Relaxed structures: Fm-3m Cu(100) on Fm-3m NaBr(100)

5 cells of Cu(100) on 2 of NaBr(100), with [031] along [001]; the film is strained by +4.4% and +4.4% in the plane and −6.7% along its normal. The learned potential PET-MAD placed the film on the substrate, for up to three pairs of terminations. DFT then relaxed up to 6 Å on each side of the interface, with the rest of the substrate held and the rest of the film rigid, and the same atoms of each slab alone.

The interface (Br14Cu35Na14), relaxed in r2SCAN+rVV10:
63
Lattice="4.165 4.165 0 -4.165 4.165 0 0 0 43.2" pbc="T T F"
Br -2.081 6.242 6.526
Br 2.084 6.242 6.526
Na -4.162 4.162 6.656
Na 0.003 4.162 6.656
Na -2.074 2.085 9.517
Na -2.074 6.25 9.517
Br 0 4.162 9.554
Br 0 8.327 9.554
Na 0 0 12.487
Br -2.083 2.083 12.487
Br 2.083 2.083 12.487
Na 0 4.165 12.487
Br 0 0 15.432
Na -2.082 2.082 15.432
Na 2.083 2.083 15.432
Br 0 4.165 15.432
Na 0 0 18.377
Br -2.082 2.082 18.377
Br 2.083 2.083 18.377
Na 0 4.165 18.377
Na -2.082 2.082 21.294
Br -4.164 4.164 21.295
Br 0.001 4.164 21.319
Na -2.081 6.246 21.294
Br -2.08 2.081 24.232
Na -4.163 4.163 24.188
Br -2.079 6.245 24.232
Na 0.003 4.162 24.255
Cu 0.811 2.474 26.912
Cu -1.686 3.345 26.911
Cu 1.683 4.971 26.913
Cu -0.815 5.843 26.911
Cu -0.002 8.324 27.07
Cu -0.002 4.159 28.507
Cu -0.851 1.687 28.559
Cu 2.471 3.308 28.559
Cu -2.473 5.008 28.559
Cu 0.848 6.63 28.559
Cu 0.823 2.494 30.213
Cu -1.666 3.334 30.213
Cu 1.662 4.983 30.213
Cu -0.826 5.822 30.213
Cu -0.001 8.323 30.204
Cu -0.835 1.659 31.863
Cu 2.497 3.325 31.863
Cu -0.002 4.158 31.863
Cu -2.501 4.991 31.863
Cu 0.831 6.657 31.863
Cu 0.831 2.492 33.496
Cu -1.668 3.325 33.496
Cu 1.664 4.991 33.496
Cu -0.835 5.824 33.496
Cu -0.002 8.323 33.496
Cu -0.837 1.658 35.166
Cu 2.495 3.324 35.166
Cu -0.003 4.157 35.166
Cu -2.502 4.99 35.166
Cu 0.829 6.656 35.166
Cu 0.83 2.49 36.77
Cu -1.669 3.324 36.77
Cu 1.663 4.989 36.77
Cu -0.836 5.822 36.77
Cu -0.003 8.322 36.77

The strained slab of Fm-3m Cu(100) alone (Cu35), relaxed in r2SCAN+rVV10:
35
Lattice="4.165 4.165 0 -4.165 4.165 0 0 0 23.04" pbc="T T F"
Cu 0.829 2.492 6.59
Cu -1.67 3.325 6.59
Cu 1.662 4.991 6.59
Cu -0.837 5.824 6.59
Cu -0.004 8.323 6.59
Cu -0.837 1.659 8.196
Cu 2.495 3.325 8.196
Cu -0.004 4.158 8.196
Cu -2.503 4.991 8.196
Cu 0.829 6.657 8.196
Cu 0.829 2.492 9.86
Cu -1.67 3.325 9.86
Cu 1.662 4.991 9.86
Cu -0.837 5.824 9.86
Cu -0.004 8.323 9.86
Cu -0.837 1.659 11.518
Cu 2.495 3.325 11.518
Cu -0.004 4.158 11.518
Cu -2.503 4.991 11.518
Cu 0.829 6.657 11.518
Cu 0.828 2.492 13.151
Cu -1.671 3.325 13.151
Cu 1.661 4.991 13.151
Cu -0.838 5.824 13.151
Cu -0.005 8.323 13.151
Cu -0.839 1.658 14.821
Cu 2.493 3.324 14.821
Cu -0.006 4.157 14.821
Cu -2.505 4.99 14.821
Cu 0.827 6.656 14.821
Cu 0.828 2.49 16.424
Cu -1.671 3.323 16.424
Cu 1.661 4.989 16.424
Cu -0.838 5.822 16.424
Cu -0.005 8.321 16.424
